Relaxed structures: amorphous Si50Ge25Zn25 oxide

A learned potential made each cell by melting and quenching, and DFT then relaxed it at 0 K.

A cell of the glass, with its volume free (Ge9O63Si18Zn9), relaxed in r2SCAN+rVV10:
99
Lattice="11.2164 0 0 0 11.2164 0 0 0 11.2164" pbc="T T T"
Zn 0.618 1.436 0.272
Si 2.195 7.141 0.335
O 1.922 3.022 0.367
O 9.033 0.138 0.621
Ge 7.292 0.603 0.604
O 9.98 8.918 0.747
O 6.058 5.253 1.043
Si 6.925 6.713 1.06
O 3.577 7.409 1.131
Si 4.587 8.702 1.09
O 0.071 4.79 1.163
O 0.934 7.492 1.253
O 6.037 8.005 1.325
O 6.438 10.591 1.395
O 10.582 2.293 1.498
O 7.275 2.023 1.686
O 1.697 0.766 1.793
Zn 2.883 2.376 1.915
Si 11.075 8.48 1.892
O 8.049 6.589 2.197
O 4.06 9.73 2.187
Si 10.829 3.703 2.272
Zn 9.031 1.835 2.509
O 0.588 9.739 2.569
O 4.323 1.255 2.656
O 3.364 4.214 2.743
Zn 5.032 5.162 2.927
O 10.265 7.678 3.036
Zn 5.997 2.048 3.113
O 9.411 3.863 3.053
Si 1.276 11.117 3.082
Zn 7.135 10.464 3.181
Si 4.137 10.934 3.27
O 0.803 3.552 3.391
Si 8.714 7.483 3.393
O 8.765 0.363 3.736
O 7.926 8.843 3.693
Ge 2.11 4.576 3.916
O 0.177 0.653 4.021
O 5.061 6.672 4.041
O 2.645 10.888 3.959
O 6.287 4.014 4.07
Zn 8.33 4.847 4.216
O 1.511 6.214 4.211
O 5.425 10.638 4.217
Si 10.007 0.301 4.787
O 8.471 6.661 4.784
O 6.409 1.681 5.039
O 10.217 10.053 5.446
Si 6.465 3.214 5.502
O 2.736 3.986 5.453
Si 4.718 7.04 5.538
Zn 7.546 8.421 5.545
Si 1.64 6.882 5.715
O 8.064 3.592 5.805
O 3.169 7.392 5.84
O 9.761 1.463 5.909
Zn 6.037 0.102 6.037
O 0.676 8.14 6.008
O 5.611 8.357 6.022
O 7.734 10.077 6.648
O 5.261 5.987 6.665
Si 10.866 9.197 6.653
Si 8.972 2.581 6.75
O 5.594 3.382 6.842
O 1.291 5.708 6.786
Si 2.02 4.246 6.912
O 1.082 3.027 7.303
O 9.678 8.392 7.447
O 5.15 10.742 7.567
O 7.858 1.882 7.732
O 9.876 3.529 7.658
Ge 4.862 4.696 7.734
Ge 5.431 9.066 7.7
O 0.307 10.285 7.679
O 3.203 4.376 8.022
Ge 8.31 9.297 8.134
O 4.05 8.3 8.451
O 6.856 8.399 8.551
Ge 11.192 2.863 8.719
Ge 1.004 10.994 9.098
O 2.632 10.462 9.254
O 1.087 1.497 9.354
Ge 8.182 2.163 9.445
O 5.424 4.944 9.365
O 8.93 9.962 9.625
O 9.889 1.871 9.668
Si 3.322 9.066 9.68
O 0.351 4.191 9.794
O 6.996 1.093 10.173
O 7.886 3.745 10.188
O 2.151 8.105 10.244
Ge 6.71 4.953 10.502
O 0.095 10.669 10.612
O 7.501 6.518 10.754
O 4.442 9.348 10.822
Si 9.778 10.194 10.981
O 2.171 5.616 11.076
Si 1.145 4.38 11.189

A cell of the glass, with its volume free (Ge9O63Si18Zn9), relaxed in r2SCAN+rVV10:
99
Lattice="11.2307 0 0 0 11.2307 0 0 0 11.2307" pbc="T T T"
O 7.853 4.196 0.457
O 6.225 8.033 0.697
O 9.644 2.453 0.923
O 8.068 11.161 1.139
Ge 0.127 2.439 1.204
O 0.715 4.167 1.17
Si 2.397 4.483 1.219
Ge 10.293 8.382 1.2
O 2.838 0.417 1.423
O 8.925 7.316 1.438
Si 1.938 7.37 1.547
Si 8.495 3.397 1.701
O 3.166 3.294 1.861
O 2.967 8.509 1.943
O 0.336 7.458 2.016
Ge 7.33 7.831 2.008
O 2.379 5.898 2.08
O 10.137 9.856 2.111
Zn 10.904 5.467 2.353
Si 8.711 10.555 2.497
O 7.394 2.641 2.555
O 9.338 4.418 2.641
O 0.493 1.75 2.738
Zn 2.628 1.723 2.773
O 4.88 10.406 2.842
O 7.633 9.347 2.927
O 6.637 6.65 3.033
Si 3.577 9.529 3.067
O 8.859 0.398 3.664
O 2.212 10.12 3.728
Zn 7.103 1.45 3.884
O 4.284 8.51 4.243
Zn 10.527 1.362 4.266
O 11.002 5.698 4.261
Zn 6.036 9.804 4.306
O 1.986 3.951 4.645
Zn 9.338 4.599 4.635
O 2.739 1.264 4.65
O 2.374 6.849 4.722
Ge 6.661 6.407 4.785
Ge 1.315 5.467 5.024
Si 1.943 11.13 4.97
O 4.965 6.097 5.141
O 6.269 0.342 5.182
Si 3.854 7.265 5.195
O 0.353 0.068 5.29
O 7.703 5.205 5.314
O 9.926 2.848 5.442
Zn 3.379 3.023 5.353
O 6.997 8.104 5.408
O 5.115 2.812 5.873
O 9.402 9.178 6.009
O 2.545 10.399 6.277
Ge 5.613 1.312 6.534
Si 8.095 8.518 6.608
O 0.986 5.595 6.737
O 3.858 7.831 6.727
Zn 10.859 10.098 6.663
Ge 10.289 3.184 7.133
O 9.576 4.789 7.284
O 1.132 8.283 7.341
Ge 2.734 9.03 7.282
O 4.355 0.615 7.545
O 8.429 7.18 7.479
O 7.24 9.591 7.516
O 6.995 1.493 7.587
O 0.575 2.716 7.801
Si 0.969 6.719 7.866
Si 9.338 6.08 8.235
O 9.328 2.253 8.382
O 0.066 10.727 8.455
O 10.789 6.701 8.627
Si 7.739 2.209 8.799
O 2.25 6.42 8.799
O 3.3 9.666 8.773
Si 4.139 11.062 8.944
Zn 0 1.494 9.137
Si 6.783 9.577 9.065
O 7.127 3.656 9.153
O 6.336 8.06 9.341
O 5.611 10.619 9.456
O 8.686 5.679 9.657
O 3.285 0.719 9.994
O 8.038 9.979 10.011
Ge 11.129 10.119 10.083
O 7.684 1.364 10.18
Si 7.477 4.786 10.262
Si 2.78 6.413 10.303
O 6.195 5.715 10.508
O 4.151 7.218 10.47
O 10.056 0.23 10.616
Si 5.741 7.245 10.586
O 10.465 8.624 10.709
Si 8.431 0.103 10.816
O 2.844 4.919 10.935
O 1.387 10.332 10.936
O 1.034 1.717 11.03
Si 2.229 0.485 11.222
O 1.729 7.286 11.179

A cell of the glass, with its volume free (Ge9O63Si18Zn9), relaxed in r2SCAN+rVV10:
99
Lattice="11.2222 0 0 0 11.2222 0 0 0 11.2222" pbc="T T T"
O 1.173 0.22 0.211
O 3.656 1.37 0.221
O 2.427 5.985 0.214
Si 3.971 11.022 0.294
O 5.569 10.92 0.516
O 6.729 3.19 0.745
O 8.372 7.721 1.115
O 3.587 3.836 1.175
O 5.42 5.775 1.222
O 0.912 3.91 1.455
Ge 3.671 5.838 1.473
Ge 0.548 10.464 1.486
O 10.064 10.59 1.492
O 7.772 0.199 1.639
O 1.23 8.832 1.566
O 3.34 10.242 1.572
Ge 6.459 4.5 1.861
O 8.064 5.161 1.984
O 3.656 7.565 1.981
Si 6.256 11.003 1.977
Si 2.757 8.851 2.186
Si 8.468 6.681 2.363
Ge 2.204 3.617 2.678
O 6.05 9.535 2.683
O 9.989 6.727 2.919
O 5.579 0.82 3.001
O 3.143 2.114 2.973
O 3.006 5.228 3.097
Zn 9.036 11.111 3.129
O 5.708 3.729 3.216
O 0.848 10.959 3.298
O 7.355 7.144 3.443
Ge 4.787 2.252 3.544
O 2.517 8.994 3.832
Zn 0.368 1.58 3.992
Ge 6.934 8.753 3.963
O 1.172 3.245 4.086
Si 10.739 7.037 4.318
O 11.16 8.616 4.313
O 8.322 9.764 4.333
O 9.779 1.193 4.361
Si 1.129 9.695 4.367
O 0.809 6.126 4.665
Zn 2.71 6.3 4.721
O 9.707 3.778 4.976
O 7.496 2.295 5.122
O 4.771 2.438 5.278
Si 9.106 2.372 5.349
Zn 0.214 4.304 5.474
O 9.647 6.748 5.478
O 6.343 4.989 5.616
O 6.374 8.473 5.608
Ge 6.228 3.315 5.821
O 1.207 10.314 5.85
Zn 5.836 6.678 6.098
O 3.783 6.624 6.271
Zn 8.202 9.425 6.264
O 9.452 1.932 6.917
Si 9.506 6.669 7.079
O 9.577 10.507 7.117
O 1.955 8.185 7.189
O 0.409 4.039 7.329
Si 1.663 9.765 7.329
O 6.259 2.891 7.533
O 8.817 8.059 7.533
O 8.567 5.434 7.596
O 3.048 10.54 7.595
Si 2.967 6.997 7.656
O 7.452 0.445 7.775
Si 9.09 0.647 7.821
O 10.923 6.567 7.85
O 6.372 6.684 8.214
Si 6.372 1.506 8.326
Si 0.592 5.254 8.314
O 2.139 5.771 8.25
O 5.486 9.535 8.283
O 4.917 0.837 8.488
O 0.605 10.003 8.54
Zn 9.962 9.231 8.603
Si 4.285 10.597 8.611
Si 7.63 5.79 8.857
O 3.893 7.464 8.918
Ge 5.537 7.988 9.086
O 9.658 0.66 9.395
O 7.121 4.542 9.69
Zn 0.275 0.223 9.811
O 6.96 1.885 9.8
O 0.194 5.035 9.909
O 8.444 6.708 9.916
O 4.834 3.397 10.133
O 3.672 10.304 10.094
O 2.205 3.252 10.266
O 8.83 9.305 10.257
Si 6.429 3.286 10.397
O 6.38 8.167 10.6
Si 8.018 7.997 10.796
Si 3.588 2.911 11.029
Ge 1.379 4.59 11.098
Zn 8.789 11.039 11.211

A cell of the glass, with its volume free (Ge9O63Si18Zn9), relaxed in r2SCAN+rVV10:
99
Lattice="10.9959 0 0 0 10.9959 0 0 0 10.9959" pbc="T T T"
O 10.835 4.01 0.2
Si 4.829 4.893 0.186
O 5.911 9.197 0.165
Si 8.534 0.497 0.26
O 1.818 1.888 0.279
O 1.254 6.344 0.266
O 9.65 7.583 0.316
Ge 0.357 7.793 0.269
O 3.633 3.852 0.538
O 7.095 1.124 0.631
O 9.769 1.515 0.666
O 4.486 0.316 0.964
Si 8.548 6.589 0.981
O 8.677 10.053 0.993
Ge 7.156 9.215 1.415
O 5.205 5.539 1.64
Zn 0.73 1.774 1.777
Zn 0.106 4.902 1.819
O 7.503 7.577 1.784
Ge 5.906 0.757 1.886
O 0.88 8.487 1.864
O 9.149 5.632 2.136
O 3.261 7.228 2.391
O 6.509 10.264 2.671
O 10.781 3.117 2.83
Si 1.705 7.379 2.838
O 5.777 2.182 2.878
Si 4.398 6.174 2.877
O 0.893 6.055 3.066
O 0.909 0.302 3.158
Zn 0.017 9.603 3.252
O 3.664 5.058 3.832
O 5.469 6.949 3.816
Zn 8.756 5.634 3.964
O 1.641 8.312 4.21
Si 10.531 3.198 4.423
O 4.703 0.252 4.484
O 9.67 9.221 4.475
Ge 5.465 1.783 4.564
Si 1.069 0.882 4.664
O 2.372 1.842 4.777
O 9.181 3.937 4.944
O 0.787 4.097 4.993
O 10.709 1.701 5.051
O 7.461 5.949 5.345
O 10.14 6.55 5.332
Si 6.076 6.746 5.304
O 6.989 1.807 5.422
O 4.559 3.074 5.418
Zn 4.678 9.734 5.493
Ge 3.788 4.827 5.555
Si 1.993 8.011 5.801
O 6.27 8.309 5.801
O 1.284 10.739 5.822
O 2.05 6.33 5.928
Ge 9.987 8.276 5.868
Ge 0.458 5.49 5.954
O 4.957 5.948 6.227
O 3.401 8.605 6.178
Ge 3.024 2.272 6.361
O 0.605 8.351 6.643
Zn 8.58 4.662 6.721
O 2.81 4.01 6.785
Ge 7.177 1.155 7.018
O 8.696 8.43 7.046
O 6.873 10.425 7.009
O 4.077 1.064 7.135
Si 7.11 8.813 7.171
Si 1.226 0.124 7.414
O 8.814 1.615 7.352
O 1.577 1.75 7.433
O 10.714 4.879 7.419
O 10.723 10.929 7.974
Zn 0.746 3.485 8.246
O 6.214 1.901 8.269
O 7.585 4.762 8.274
O 2.226 10.248 8.316
O 6.377 8.133 8.396
Si 9.667 0.983 8.559
Si 4.755 1.266 8.626
O 2.776 7.61 8.74
Zn 4.784 7.359 8.868
O 10.486 2.228 9.261
O 5.004 10.837 9.337
Si 2.265 9.014 9.374
O 3.834 2.172 9.54
O 2.049 4.009 9.504
O 8.691 0.295 9.645
Si 7.478 4.523 9.841
Zn 2.371 5.901 9.787
O 0.766 8.925 10.012
O 4.309 6.043 10.169
O 8.401 3.274 10.323
O 6.022 4.111 10.444
Si 2.753 2.924 10.516
O 3.303 9.364 10.589
Si 9.9 2.885 10.697
O 7.873 5.834 10.737
Si 4.673 10.193 10.785

A cell of the glass, with its volume free (Ge9O63Si18Zn9), relaxed in r2SCAN+rVV10:
99
Lattice="11.6617 0 0 0 11.6617 0 0 0 11.6617" pbc="T T T"
O 1.308 10.899 0.374
O 5.355 6.364 0.454
O 0.214 6.512 0.594
Ge 9.695 10.169 0.634
O 5.513 3.313 0.706
O 7.618 1.413 1.115
Si 1.463 5.583 1.068
O 2.737 6.601 1.144
Zn 8.434 5.133 1.588
O 11.092 9.522 1.617
Zn 11.017 7.617 1.848
Ge 4.271 6.288 1.869
Si 0.89 10.386 1.865
O 8.637 10.782 1.881
O 9.996 1.421 2.238
Si 8.528 0.725 2.257
Ge 5.63 3.682 2.44
O 9.705 6.238 2.371
O 4.196 4.684 2.558
O 1.208 5.025 2.555
O 1.895 9.404 2.565
O 0.531 0.041 2.736
O 7.139 4.461 2.706
O 0.458 2.618 3.196
O 4.884 7.292 3.157
Si 11.266 1.256 3.251
O 5.464 2.423 3.639
O 7.836 0.978 3.672
Si 0.688 4.106 3.776
Si 10.057 6.075 3.967
O 10.99 7.427 4.129
O 10.91 4.731 4.249
Zn 2.719 9.6 4.232
Ge 6.863 2.059 4.642
O 10.709 0.982 4.723
Si 4.911 6.76 4.726
O 8.682 6.118 4.787
O 10.409 10.006 4.798
O 5.814 5.421 4.945
O 1.776 4.066 4.962
O 3.372 6.424 5.082
O 4.25 10.13 5.069
O 7.753 3.412 5.344
Ge 11.472 8.712 5.298
Ge 7.437 5.125 5.499
O 1.438 9.088 5.519
O 5.562 7.896 5.644
Si 10.279 11.399 5.681
O 6.361 1.114 6.004
Ge 2.395 5.319 6.03
O 8.705 11.557 5.993
Si 5.106 9.38 6.167
O 0.946 6.254 6.333
O 6.496 10.166 6.49
Si 7.253 11.576 6.639
O 10.983 8.311 7.025
O 11.184 11.389 6.973
O 7.463 5.679 7.178
O 3.157 4.645 7.404
O 10.092 5.714 7.386
Ge 11.53 6.694 7.612
O 4.371 9.098 7.609
Zn 11.568 9.972 8.046
O 7.441 0.177 8.238
Si 8.709 5.689 8.217
Zn 4.441 4.972 8.621
O 8.631 4.275 8.992
O 8.259 9.432 9.089
Si 4.287 9.68 9.114
O 0.448 6.723 9.207
O 3.123 10.731 9.292
O 8.769 6.881 9.367
Si 7.276 10.707 9.36
O 5.72 6.111 9.483
O 5.75 10.271 9.513
O 0.187 10.09 9.823
O 4.977 3.667 9.942
Si 8.373 8.233 10.173
O 4.107 8.421 10.201
O 0.842 1.096 10.343
Zn 2.83 0.44 10.412
Si 9.077 3.699 10.433
O 8.548 2.178 10.481
Zn 11.585 5.575 10.541
Ge 5.416 7.388 10.628
O 5.947 1.385 10.735
O 10.663 3.859 10.726
Si 0.254 11.309 10.817
O 7.816 11.31 10.788
Zn 6.314 4.773 10.91
O 6.968 8.105 10.965
Si 4.828 2.525 11.079
Zn 0.821 2.815 11.052
Si 7.484 1.193 11.187
O 3.37 1.939 11.316
O 9.387 8.672 11.406
O 8.166 4.617 11.464
O 10.435 11.528 11.504
O 1.55 4.458 11.56

A cell of the glass, with its volume free (Ge9O63Si18Zn9), relaxed in r2SCAN+rVV10:
99
Lattice="11.3555 0 0 0 11.3555 0 0 0 11.3555" pbc="T T T"
Si 8.26 6.758 0.008
Ge 11.269 7.81 0.031
O 0.744 6.247 0.334
O 3.504 7.537 0.341
O 3.665 11.227 0.402
Ge 6.936 0.915 0.513
O 2.218 2.138 0.543
O 9.625 7.533 0.55
O 2.985 4.636 0.681
O 8.62 5.207 0.696
O 6.889 7.186 0.695
Zn 5.268 8.332 0.714
O 0.864 8.998 0.849
O 4.531 2.398 0.881
O 7.366 2.566 0.997
Zn 10.602 5.002 1.182
Si 3.441 1.209 1.269
Zn 0.389 2.511 1.368
O 8.046 9.661 1.677
O 6.221 0.139 1.895
O 11.097 0.915 1.987
Si 0.943 8.697 2.482
O 5.594 8.942 2.5
Si 6.771 10.063 2.537
Zn 9.263 8.645 2.612
O 11.09 3.955 2.743
Zn 6.427 7.102 2.732
O 3.244 1.061 2.855
O 5.292 5.663 2.907
O 2.105 7.639 2.912
O 10.943 7.936 2.857
O 1.232 10.124 3.165
Ge 0.053 0.029 3.393
O 8.092 7.32 3.583
O 3.384 3.786 3.698
O 9.875 10.582 3.86
Ge 3.838 2.16 4.113
O 7.227 10.255 4.108
O 8.166 1.307 4.226
Ge 4.278 5.236 4.199
O 5.542 1.882 4.285
Si 11.038 4.596 4.262
O 0.892 5.652 4.317
O 9.624 5.362 4.425
Si 1.826 6.959 4.377
Si 8.523 11.097 4.588
O 0.656 0.877 4.788
O 3.262 6.47 4.914
Si 8.719 6.615 4.879
Si 6.964 2.087 5.002
O 7.359 3.645 5.131
O 1.153 8.097 5.331
O 3.05 1.773 5.599
O 11.154 3.631 5.579
O 9.569 7.755 5.649
O 5.092 4.811 5.709
O 7.542 6.09 5.909
Si 1.698 0.98 6.014
Si 6.649 4.747 6.079
O 8.723 10.995 6.197
Ge 11.13 7.839 6.395
O 6.964 1.519 6.547
O 2.207 10.92 6.616
O 9.552 2.034 6.921
Si 10.973 2.819 6.972
Si 8.379 0.933 7.118
O 0.889 1.822 7.141
O 0.15 6.422 7.306
O 11.02 9.291 7.392
O 6.601 4.373 7.685
O 2.794 8.603 8.224
Ge 2.507 10.338 8.214
O 10.925 3.634 8.409
Zn 1.573 6.86 8.354
O 8.222 0.534 8.662
Zn 7.727 5.293 8.861
Zn 5.255 3.793 8.968
Si 11.186 9.575 8.963
O 3.791 11.219 9.031
O 1.077 10.578 9.206
O 2.817 6.202 9.579
O 0.126 8.106 9.678
O 9.915 10.19 9.728
O 10.397 1.445 9.839
Si 10.362 3.069 9.836
O 3.7 3.26 9.777
O 8.394 6.706 9.773
Zn 3.758 8.096 9.777
Si 9.247 0.297 9.899
O 8.765 3.538 9.874
O 6.37 4.562 10.394
O 5.056 9.402 10.449
Si 4.601 10.964 10.418
O 5.849 0.658 10.495
O 11.066 3.6 11.196
O 8.472 0.359 11.291
Si 3.414 3.241 11.335
Ge 7.679 3.873 11.277
Ge 2.543 6.144 11.322
